Relaxed structures from a DFT study of interstitial O near the interface of amorphous HfO2 on amorphous InGaZn4O7

They can include metastable forms and reference structures, such as a clean host or a free molecule. Learned potentials proposed many of the starting structures, and made any amorphous part.

A periodic cell (Ga11Hf40In11O158Zn44, charge -2), relaxed in r2SCAN:
264
Lattice="11 0 0 0 11 0 0 0 26.5684" pbc="T T T"
O 4.394 8.585 0.123
O 10.943 7.106 0.56
O 2.938 6.463 0.658
In 1.46 2.519 0.831
O 6.757 8.94 0.929
O 9.706 9.478 0.898
Zn 0.127 10.781 1.04
Zn 7.336 7.083 1.099
O 6.166 5.524 1.322
Zn 5.905 1.758 1.421
Zn 2.851 8.347 1.431
O 1.854 9.949 1.411
O 1.268 4.475 1.459
O 5.168 10.946 1.519
In 7.972 10.479 1.601
O 10.846 1.565 2.02
Zn 4.419 6.013 1.959
Zn 3.317 0.037 2.11
Zn 10.142 7.909 2.181
O 7.797 1.414 2.314
O 2.621 1.835 2.444
Zn 5.514 9.117 2.515
O 5.417 3.182 2.607
O 8.883 4.105 2.685
Zn 6.909 4.342 2.704
Ga 9.287 2.341 2.783
O 8.403 7.238 2.778
O 4.199 7.784 2.878
Zn 1.468 5.168 3.2
O 3.457 5.374 3.562
O 0.098 6.497 3.646
O 7.019 9.94 3.596
Zn 0.976 1.803 3.691
In 3.726 3.181 3.725
O 10.229 9.167 3.927
O 3.963 10.575 3.984
In 9.006 5.709 4.122
Zn 5.757 0.211 4.405
O 1.696 3.489 4.398
O 9.933 1.854 4.52
Zn 8.195 8.718 4.508
O 7.061 4.862 4.63
Ga 3.558 6.996 4.613
O 2.162 8.371 4.564
Ga 0.385 7.946 4.763
Zn 10.118 10.926 4.768
O 5.001 2.027 5.044
O 1.251 0.294 5.084
Ga 2.727 10.036 5.164
Zn 6.357 3.323 5.48
O 8.237 7.197 5.673
O 5.017 7.37 5.696
Zn 0.976 4.673 5.841
O 9.987 4.952 5.853
O 2.336 6.058 6.047
Zn 9.517 3.051 6.105
Zn 6.479 6.122 6.094
O 8.868 10.345 6.137
O 5.982 10.815 6.409
Ga 1.158 1.369 6.623
O 0.073 7.928 6.575
O 7.741 2.387 6.727
Zn 4.664 1.302 6.798
O 5.288 4.448 6.834
Zn 5.3 8.947 6.796
O 0.43 3.014 6.884
O 3.273 9.53 6.888
Ga 7.666 0.473 6.965
Zn 3.635 5.28 7.327
In 9.402 6.588 7.343
O 2.821 1.155 7.388
Zn 1.901 7.704 7.489
Zn 10.223 9.573 7.455
O 0.008 0.382 7.673
O 7.521 5.578 7.948
O 5.204 2.017 8.533
In 6.485 3.709 8.453
O 3.348 6.856 8.508
O 6.171 8.367 8.493
Ga 2.643 10.523 8.489
Zn 0.594 3.885 8.682
O 10.633 5.554 8.688
O 7.667 0.263 8.784
O 2.552 4.136 8.827
O 9.357 8.381 8.764
O 1.365 9.2 8.775
Zn 3.291 2.382 9.252
Ga 0.203 0.965 9.425
Zn 4.401 8.336 9.408
Zn 5.742 0.517 9.637
In 6.699 6.528 9.638
O 4.156 10.3 9.63
O 2.005 0.834 9.836
O 10.62 2.631 9.802
In 7.768 9.364 9.906
O 5.278 4.969 10.002
In 3.148 5.632 10.285
O 7.322 3.18 10.419
Ga 10.311 5.954 10.439
In 0.046 8.988 10.431
O 10.092 10.906 10.371
Zn 8.218 1.414 10.459
O 8.468 6.109 10.821
O 0.697 7.069 10.9
O 3.793 7.525 11.046
O 4.061 2.137 11.073
O 6.507 7.997 11.11
O 6.905 0.013 11.153
Zn 5.527 3.456 11.386
In 3.355 0.001 11.619
Zn 8.439 4.316 11.648
O 9.118 8.888 11.562
O 10.464 4.587 11.707
Zn 10.782 2.659 11.766
O 1.599 9.814 11.953
O 2.403 4.758 12.06
Zn 2.189 7.919 12.219
O 9.081 1.668 12.29
Zn 9.456 10.704 12.261
Zn 2.757 2.799 12.396
Zn 8.129 7.448 12.47
Ga 5.066 7.906 12.469
O 4.719 9.724 12.74
O 1.055 1.897 12.962
Zn 0.617 5.468 13.033
Zn 6.373 10.79 13.012
O 5.18 4.05 13.212
O 3.746 0.985 13.52
O 3.66 7.153 13.516
O 8.174 4.158 13.565
O 6.41 7.118 13.555
O 1.159 7.191 13.715
Zn 1.08 10.918 13.726
O 6.563 1.648 13.829
Zn 3.533 5.209 13.768
O 9.368 6.707 13.844
Ga 8.28 2.334 13.884
O 10.219 10.083 13.912
Zn 6.484 5.179 14.014
Zn 10.578 8.162 14.287
O 2.963 3.306 14.376
O 7.183 9.652 14.372
O 10.94 4.324 14.619
Hf 4.827 2.299 14.706
Zn 4.132 10.315 14.755
O 2.223 9.795 14.9
Hf 1.155 2.761 15.006
O 9.373 1.616 15.178
Hf 9.285 5.331 15.319
Hf 2.566 7.737 15.287
Hf 8.788 10.418 15.408
O 1.015 0.916 15.603
Hf 6.589 7.922 15.591
O 4.567 8.479 15.55
O 2.899 5.791 15.698
O 7.29 5.95 15.653
O 4.837 0.764 16.076
O 5.088 3.825 16.084
O 0.603 8.035 16.08
O 8.587 8.382 16.076
O 8.21 3.824 16.235
O 7.599 0.579 16.569
O 10.244 10.101 16.693
O 1.851 3.315 16.842
Hf 1.316 10.281 16.867
O 9.822 6.054 17.14
O 5.426 6.509 17.09
Hf 8.785 2.163 17.235
Hf 3.365 4.688 17.276
O 2.72 8.736 17.291
O 6.25 9.144 17.272
Hf 6.595 4.763 17.385
Hf 10.139 8.056 17.452
Hf 5.935 0.123 17.709
Hf 4.5 8.074 17.965
O 1.95 0.697 18.104
O 10.286 3.57 18.092
O 10.164 1.093 18.344
O 7.292 2.884 18.365
Hf 0.932 2.306 18.526
O 3.012 6.251 18.521
O 4.937 4.268 18.579
O 0.306 9.415 18.671
O 7.693 5.874 18.797
O 8.778 8.662 18.928
O 4.616 9.979 18.865
O 7.517 0.287 19.062
O 2.345 3.799 19.249
Hf 9.592 5.153 19.207
O 5.141 1.519 19.26
O 0.284 6.834 19.342
Hf 9.384 10.606 19.564
O 5.558 7.515 19.78
Hf 4.218 3.224 20.127
Hf 1.846 5.677 20.15
Hf 7.622 7.647 20.208
Hf 7.233 1.994 20.344
O 8.661 3.655 20.421
Hf 1.053 8.772 20.383
O 0.658 1.991 20.535
Hf 4.351 10.956 20.545
O 2.391 10.303 20.6
O 10.946 4.671 20.759
O 9.009 1.126 20.87
O 2.638 7.551 20.873
O 8.971 6.417 20.966
O 10.877 10.335 21.071
O 3.354 1.644 21.213
O 5.916 3.407 21.157
O 3.58 4.984 21.26
O 8.35 9.519 21.299
O 6.167 0.501 21.439
Hf 10.043 2.746 21.567
Hf 4.689 7.336 21.629
Hf 1.593 0.716 21.87
O 4.719 9.417 21.861
O 6.713 7.948 22.121
O 10.963 7.958 22.066
O 1.377 5.852 22.389
Hf 10.195 5.9 22.5
O 5.775 5.861 22.633
O 7.84 2.502 22.707
Hf 6.625 9.991 22.658
O 1.705 3.156 22.919
Hf 9.894 9.843 22.851
O 10.833 1.124 22.969
Hf 6.538 4.045 23.012
O 1.591 9.716 23.037
O 10.295 3.919 23.224
Hf 2.913 4.592 23.17
O 3.631 7.282 23.392
Hf 1.604 7.682 23.4
O 8.277 5.447 23.483
O 8.278 10.838 23.584
O 4.616 3.45 23.654
O 2.375 0.947 23.817
O 8.867 8.201 23.753
Hf 7.104 7.061 24.068
O 5.714 0.598 24.265
Hf 0.512 2.438 24.496
O 10.995 6.718 24.491
O 6.09 8.881 24.49
Hf 7.752 1.469 24.651
O 10.738 9.696 24.785
Hf 4.061 1.841 24.867
Zn 9.125 4.111 24.915
O 2.484 5.636 24.869
O 7.17 3.536 25.014
Hf 1.821 10.391 25.034
O 9.533 2.069 25.138
O 5.613 6.083 25.252
O 2.138 8.369 25.262
Hf 3.918 7.123 25.468
O 2.377 2.912 25.555
Hf 9.859 8.075 25.632
O 10.972 4.097 25.746
O 3.658 10.993 25.792
O 8.179 7.007 25.907
O 0.812 0.879 26.066
Hf 5.562 10.155 26.053
O 7.277 0.363 26.334
Zn 5.891 4.371 26.279
O 5.06 2.594 26.416
Hf 1.083 5.646 26.382

A periodic cell (Ga11Hf40In11O158Zn44, charge -1, net moment 1 μB), relaxed in r2SCAN:
264
Lattice="11 0 0 0 11 0 0 0 26.5684" pbc="T T T"
O 4.396 8.602 0.161
O 10.969 7.109 0.566
O 2.947 6.473 0.685
In 1.476 2.507 0.831
O 6.787 8.951 0.918
O 9.727 9.485 0.888
Zn 0.166 10.773 1.046
Zn 7.355 7.089 1.109
O 6.183 5.533 1.326
Zn 5.92 1.775 1.419
O 1.298 4.465 1.471
Zn 2.858 8.353 1.464
O 1.861 9.948 1.518
O 5.182 10.962 1.536
In 8 10.497 1.587
O 10.869 1.564 2.024
Zn 4.437 6.014 1.973
Zn 3.335 0.049 2.143
Zn 10.173 7.921 2.176
O 7.813 1.426 2.323
O 2.636 1.852 2.464
Zn 5.546 9.123 2.498
O 5.428 3.211 2.597
O 8.916 4.114 2.677
Zn 6.941 4.353 2.694
Ga 9.313 2.349 2.774
O 8.435 7.245 2.785
O 4.249 7.79 2.892
Zn 1.484 5.166 3.21
O 3.465 5.403 3.61
O 7.054 9.943 3.58
Zn 0.998 1.828 3.706
In 3.746 3.2 3.728
O 0.127 6.496 3.656
O 10.263 9.167 3.914
O 3.991 10.583 4.008
In 9.057 5.704 4.12
Zn 5.794 0.227 4.368
O 1.728 3.513 4.438
O 9.969 1.871 4.517
Zn 8.219 8.685 4.455
O 7.107 4.874 4.621
Ga 3.621 7.031 4.611
O 2.194 8.349 4.566
Zn 10.145 10.934 4.724
Ga 0.409 7.949 4.766
O 5.033 2.047 5.03
O 1.272 0.292 5.089
Ga 2.741 10.027 5.16
Zn 6.374 3.349 5.452
O 8.286 7.195 5.67
O 5.053 7.368 5.723
Zn 1.055 4.686 5.905
O 10.056 4.96 5.864
Zn 9.568 3.065 6.1
Zn 6.541 6.138 6.091
O 8.901 10.382 6.107
O 2.389 6.099 6.233
O 6.015 10.832 6.373
Ga 1.183 1.353 6.636
O 0.099 7.934 6.574
O 7.775 2.414 6.719
Zn 4.682 1.288 6.762
O 5.358 4.495 6.846
Zn 5.367 8.976 6.751
Ga 7.693 0.494 6.935
O 0.465 2.999 6.918
O 3.293 9.487 6.876
In 9.471 6.579 7.331
O 2.855 1.128 7.389
Zn 3.728 5.31 7.434
Zn 10.213 9.568 7.381
Zn 2.004 7.684 7.53
O 0.081 0.325 7.702
O 7.626 5.537 7.955
In 6.589 3.658 8.393
O 6.353 8.349 8.352
O 5.243 2.017 8.486
Ga 2.666 10.463 8.46
O 7.703 0.273 8.746
Zn 0.646 3.887 8.711
O 10.677 5.561 8.734
O 2.613 4.149 8.818
O 3.502 6.925 8.797
O 9.404 8.394 8.755
O 1.439 9.11 8.815
Zn 3.321 2.365 9.187
Ga 0.231 0.939 9.444
Zn 4.648 8.368 9.476
Zn 5.74 0.555 9.637
In 6.739 6.465 9.602
O 4.195 10.258 9.576
O 2.036 0.781 9.819
O 10.696 2.615 9.83
In 7.712 9.351 9.813
O 5.339 4.896 9.971
In 10.951 8.956 10.326
Zn 8.275 1.372 10.418
O 7.388 3.142 10.377
In 3.277 5.522 10.372
O 10.09 10.891 10.38
Ga 10.283 5.915 10.473
O 8.43 6.126 10.873
O 6.072 7.997 10.869
O 4.081 2.089 11.005
O 0.556 7.11 11.039
O 6.916 0.001 11.094
Zn 5.59 3.348 11.31
O 8.946 8.868 11.517
In 3.3 10.991 11.523
Zn 8.396 4.288 11.667
O 10.406 4.565 11.743
Zn 10.785 2.646 11.801
O 1.552 9.796 11.91
O 2.281 4.582 11.978
O 3.707 6.915 12.014
Zn 2.06 7.961 12.166
Zn 9.396 10.651 12.247
O 9.08 1.633 12.282
Zn 2.755 2.663 12.386
O 4.696 9.748 12.512
Zn 8.258 7.381 12.552
Ga 5.145 7.963 12.603
Zn 6.333 10.794 12.935
O 1.036 1.841 12.994
O 5.181 3.992 13.083
Zn 0.541 5.461 13.095
O 3.721 0.947 13.443
Zn 3.555 5.146 13.389
O 6.513 7.001 13.426
O 8.154 4.128 13.585
Zn 1.038 10.912 13.718
O 6.536 1.616 13.77
O 1.355 7.136 13.758
Ga 8.258 2.297 13.855
O 9.546 6.669 13.862
O 10.186 10.034 13.891
Zn 6.421 5.048 14.09
Zn 10.702 8.168 14.271
O 7.128 9.596 14.262
O 2.981 3.255 14.35
O 10.93 4.261 14.638
Zn 4.056 10.286 14.623
Hf 4.813 2.262 14.672
O 4.515 8.292 14.69
O 2.175 9.774 14.9
Hf 1.202 2.758 15.049
O 3.541 5.851 15.14
O 9.282 1.544 15.173
Hf 9.294 5.288 15.36
Hf 2.525 7.684 15.429
Hf 8.694 10.381 15.362
Hf 6.474 7.868 15.512
O 0.933 0.918 15.625
O 7.278 5.934 15.648
O 5.218 3.823 15.943
O 4.74 0.726 16.023
O 0.538 8.228 16.083
O 8.453 8.385 16.073
O 8.238 3.792 16.258
O 1.815 5.996 16.386
O 7.477 0.529 16.513
O 10.098 10.159 16.738
O 2.029 3.275 16.838
Hf 1.243 10.294 16.841
Hf 3.422 4.853 17.01
O 5.306 6.553 17.009
O 5.883 9.116 17.007
O 9.825 6.094 17.122
Hf 8.745 2.072 17.214
O 2.873 8.738 17.201
Hf 6.613 4.702 17.39
Hf 10.032 8.097 17.425
Hf 5.825 0.089 17.66
O 10.325 3.576 18.033
O 1.915 0.676 18.101
Hf 4.456 7.933 18.212
O 7.248 2.857 18.319
O 10.146 1.125 18.365
O 4.868 4.229 18.439
Hf 0.954 2.332 18.526
O 3.158 6.254 18.592
O 0.297 9.384 18.64
O 7.7 5.806 18.747
O 8.726 8.662 18.924
O 7.502 0.279 18.98
O 4.714 9.888 18.969
O 5.103 1.484 19.215
Hf 9.596 5.115 19.189
O 2.273 3.791 19.345
O 0.333 6.828 19.383
Hf 9.373 10.61 19.541
O 5.642 7.438 19.861
Hf 4.187 3.24 20.053
Hf 1.87 5.665 20.161
Hf 7.207 1.967 20.297
Hf 7.664 7.682 20.315
O 8.659 3.606 20.35
Hf 1.044 8.751 20.377
O 0.616 1.976 20.532
O 2.39 10.298 20.579
Hf 4.353 10.959 20.572
O 10.914 4.658 20.78
O 2.69 7.58 20.838
O 8.968 1.09 20.861
O 8.974 6.385 20.957
O 10.866 10.319 21.05
O 5.905 3.4 21.101
O 3.338 1.663 21.171
O 3.623 4.994 21.26
O 8.347 9.5 21.3
O 6.169 0.502 21.434
Hf 9.999 2.719 21.569
Hf 4.697 7.338 21.694
Hf 1.586 0.716 21.834
O 4.716 9.423 21.904
O 10.955 7.948 22.07
O 6.715 7.965 22.19
O 1.407 5.864 22.37
Hf 10.221 5.87 22.483
O 7.877 2.519 22.683
O 5.787 5.86 22.677
Hf 6.602 10.016 22.713
O 1.733 3.183 22.939
Hf 9.902 9.853 22.855
O 10.84 1.111 22.967
Hf 6.542 4.031 22.97
O 1.589 9.708 23.013
O 10.309 3.898 23.225
Hf 2.951 4.608 23.173
O 3.618 7.264 23.412
Hf 1.589 7.686 23.415
O 8.303 5.46 23.47
O 4.64 3.437 23.638
O 8.288 10.86 23.576
O 2.398 0.947 23.781
O 8.859 8.236 23.79
Hf 7.123 7.052 24.108
O 5.729 0.575 24.247
Hf 0.528 2.447 24.486
O 0.007 6.715 24.493
O 6.077 8.874 24.527
Hf 7.766 1.485 24.659
O 10.763 9.691 24.775
Hf 4.068 1.843 24.86
Zn 9.137 4.123 24.908
O 2.502 5.63 24.892
O 7.176 3.55 24.983
Hf 1.833 10.405 24.997
O 9.544 2.073 25.138
O 5.615 6.105 25.288
O 2.155 8.39 25.265
Hf 3.92 7.14 25.497
O 2.396 2.894 25.559
Hf 9.876 8.079 25.638
O 10.989 4.091 25.75
O 3.663 10.998 25.788
O 8.212 6.982 25.926
O 0.83 0.869 26.06
Hf 5.565 10.161 26.069
O 7.28 0.386 26.336
Zn 5.904 4.379 26.27
O 5.09 2.591 26.398
Hf 1.097 5.636 26.396

A periodic cell (Ga11Hf40In11O158Zn44), relaxed in r2SCAN:
264
Lattice="11 0 0 0 11 0 0 0 26.5684" pbc="T T T"
O 4.384 8.589 0.153
O 10.947 7.097 0.549
O 2.944 6.461 0.676
In 1.453 2.495 0.854
O 6.769 8.95 0.922
O 9.716 9.476 0.861
Zn 7.338 7.092 1.109
Zn 0.16 10.759 1.058
O 6.172 5.535 1.318
Zn 5.902 1.77 1.428
O 1.287 4.46 1.489
Zn 2.856 8.348 1.463
O 1.853 9.94 1.527
O 5.158 10.96 1.526
In 7.993 10.492 1.585
O 10.852 1.552 2.029
Zn 4.429 6.011 1.978
Zn 3.319 0.046 2.163
Zn 10.172 7.916 2.17
O 7.8 1.424 2.317
O 2.621 1.849 2.481
Zn 5.535 9.132 2.511
O 5.404 3.223 2.578
O 8.901 4.115 2.674
Zn 6.925 4.353 2.694
Ga 9.297 2.35 2.776
O 8.429 7.25 2.777
O 4.24 7.792 2.888
Zn 1.477 5.176 3.224
O 3.457 5.413 3.62
O 0.122 6.516 3.646
O 7.048 9.951 3.577
Zn 0.985 1.841 3.717
In 3.737 3.208 3.732
O 10.257 9.182 3.901
O 4 10.585 4.016
In 9.05 5.708 4.112
Zn 5.801 0.247 4.37
O 1.723 3.523 4.448
Zn 8.215 8.687 4.438
O 9.964 1.884 4.518
O 7.094 4.888 4.617
Ga 3.621 7.044 4.613
O 2.196 8.361 4.579
Zn 10.145 10.945 4.718
Ga 0.407 7.969 4.758
O 5.037 2.067 5.029
O 1.275 0.302 5.093
Ga 2.745 10.039 5.169
Zn 6.369 3.373 5.469
O 8.28 7.206 5.661
O 5.054 7.39 5.718
Zn 1.058 4.703 5.915
O 10.058 4.974 5.855
Zn 9.572 3.082 6.102
Zn 6.535 6.154 6.085
O 8.905 10.408 6.108
O 2.39 6.11 6.261
O 6.023 10.858 6.374
Ga 1.191 1.372 6.633
O 0.097 7.957 6.566
O 7.778 2.44 6.727
Zn 5.377 9.001 6.731
Zn 4.686 1.308 6.762
Ga 7.7 0.522 6.932
O 0.47 3.016 6.927
O 5.356 4.522 6.87
O 3.309 9.512 6.886
In 9.474 6.597 7.312
O 2.861 1.156 7.393
Zn 10.213 9.588 7.367
Zn 3.722 5.326 7.478
Zn 1.998 7.687 7.542
O 0.108 0.327 7.704
O 7.637 5.549 7.956
O 6.36 8.372 8.338
In 6.597 3.677 8.403
O 5.247 2.042 8.487
Ga 2.675 10.488 8.461
O 7.713 0.301 8.746
Zn 0.656 3.915 8.715
O 10.71 5.607 8.708
O 3.505 6.931 8.838
O 9.413 8.417 8.751
O 1.467 9.118 8.826
O 2.617 4.184 8.881
Zn 3.33 2.393 9.185
Ga 0.249 0.963 9.436
Zn 4.642 8.395 9.443
Zn 5.758 0.586 9.63
In 6.735 6.499 9.58
O 4.209 10.288 9.589
O 2.052 0.808 9.823
O 10.681 2.632 9.805
In 7.719 9.38 9.794
O 5.356 4.931 10.019
In 10.961 8.984 10.307
Zn 8.294 1.39 10.417
O 7.376 3.15 10.393
In 3.303 5.548 10.448
Ga 10.289 5.959 10.436
O 10.115 10.923 10.387
O 8.436 6.158 10.841
O 6.062 8.038 10.847
O 4.087 2.141 11.009
O 6.924 0.027 11.095
O 0.545 7.144 11.064
Zn 5.581 3.391 11.348
In 3.334 0.028 11.518
O 8.955 8.916 11.497
Zn 8.43 4.301 11.604
O 10.421 4.585 11.679
Zn 10.789 2.666 11.771
O 1.59 9.823 11.903
O 2.293 4.636 12.075
O 3.712 6.944 12.084
Zn 2.057 7.981 12.173
O 9.094 1.65 12.29
Zn 9.428 10.676 12.251
Zn 2.765 2.709 12.389
Zn 8.294 7.417 12.494
Ga 5.17 7.998 12.567
O 4.728 9.795 12.579
O 1.046 1.838 12.945
Zn 6.4 10.835 12.942
Zn 0.552 5.484 13.039
O 5.123 4.053 13.149
O 3.75 1.022 13.419
O 6.565 7.073 13.386
O 8.176 4.157 13.536
Zn 3.454 5.157 13.64
Zn 1.068 10.889 13.662
O 6.553 1.674 13.773
O 9.552 6.667 13.797
O 1.37 7.147 13.784
Ga 8.285 2.321 13.864
Zn 6.455 5.138 13.934
O 10.216 10.023 13.89
Zn 10.703 8.146 14.302
O 7.156 9.64 14.302
O 2.938 3.253 14.405
O 10.865 4.211 14.511
Zn 4.148 10.334 14.579
Hf 4.811 2.291 14.667
O 4.555 8.229 14.693
O 2.282 9.822 14.828
Hf 1.117 2.716 14.971
O 9.328 1.558 15.172
Hf 9.248 5.263 15.242
Hf 2.611 7.81 15.374
Hf 8.755 10.381 15.376
O 3.087 5.825 15.458
Hf 6.542 7.879 15.507
O 0.942 0.872 15.571
O 7.242 5.91 15.566
O 4.774 0.729 15.999
O 5.084 3.816 16.033
O 8.556 8.329 16.024
O 0.682 8.278 16.073
O 8.178 3.77 16.197
O 7.52 0.526 16.524
O 10.633 6.091 16.599
O 1.783 3.354 16.802
O 10.148 10.098 16.753
Hf 1.293 10.321 16.831
O 5.406 6.587 17.016
O 5.918 9.12 17
Hf 3.352 4.666 17.125
Hf 8.725 2.106 17.221
O 2.929 8.791 17.16
Hf 6.578 4.734 17.364
O 9.355 6.03 17.382
Hf 10.159 8.056 17.436
Hf 5.844 0.086 17.651
O 1.922 0.739 18.076
O 10.222 3.576 18.104
Hf 4.477 7.928 18.176
O 10.136 1.103 18.337
O 2.991 6.246 18.35
O 7.26 2.894 18.351
Hf 0.883 2.337 18.534
O 4.866 4.258 18.486
O 0.361 9.395 18.628
O 7.57 5.793 18.851
O 8.771 8.627 18.9
O 4.718 9.889 18.941
O 7.487 0.264 18.989
O 5.101 1.486 19.21
O 2.298 3.813 19.229
Hf 9.436 5.016 19.347
O 0.32 6.873 19.34
Hf 9.362 10.586 19.526
O 5.607 7.448 19.837
Hf 4.179 3.227 20.088
Hf 1.819 5.673 20.107
Hf 7.177 1.934 20.327
Hf 7.645 7.678 20.285
Hf 1.054 8.746 20.372
O 0.614 1.992 20.541
O 8.577 3.593 20.482
O 2.382 10.299 20.549
Hf 4.336 10.947 20.547
O 2.727 7.553 20.678
O 8.965 1.084 20.845
O 10.902 4.651 20.79
O 8.958 6.4 20.987
O 10.86 10.318 21.041
O 5.879 3.376 21.126
O 3.32 1.653 21.172
O 3.576 4.994 21.201
O 8.334 9.491 21.266
O 6.14 0.487 21.435
Hf 9.996 2.676 21.625
Hf 4.677 7.34 21.674
Hf 1.577 0.693 21.836
O 4.683 9.418 21.888
O 10.947 7.96 22.07
O 6.691 7.963 22.169
O 1.393 5.906 22.333
Hf 10.203 5.874 22.523
O 5.751 5.845 22.645
O 7.834 2.47 22.707
Hf 6.556 10.009 22.73
Hf 9.857 9.82 22.824
O 10.828 1.125 22.952
O 1.73 3.236 22.973
Hf 6.537 4.025 22.99
O 1.649 9.701 22.996
O 10.289 3.9 23.242
Hf 2.955 4.659 23.153
O 3.569 7.242 23.377
O 8.266 5.437 23.469
Hf 1.543 7.694 23.451
O 4.619 3.451 23.644
O 8.262 10.829 23.574
O 2.35 0.974 23.785
O 8.84 8.201 23.762
Hf 7.094 7.04 24.092
O 5.712 0.554 24.24
Hf 0.54 2.443 24.502
O 10.966 6.688 24.486
O 6.038 8.853 24.518
Hf 7.756 1.465 24.665
O 10.771 9.639 24.715
Hf 4.052 1.854 24.864
Zn 9.128 4.095 24.936
O 2.467 5.635 24.884
O 7.174 3.536 24.998
Hf 1.828 10.404 24.995
O 9.542 2.051 25.126
O 5.588 6.08 25.26
O 2.143 8.387 25.28
Hf 3.904 7.134 25.486
O 2.389 2.878 25.6
Hf 9.846 8.072 25.637
O 10.981 4.07 25.769
O 3.648 10.993 25.77
O 8.178 6.988 25.911
O 0.812 0.846 26.058
Hf 5.546 10.153 26.074
O 7.268 0.364 26.332
Zn 5.896 4.372 26.279
O 5.093 2.575 26.388
Hf 1.09 5.62 26.416
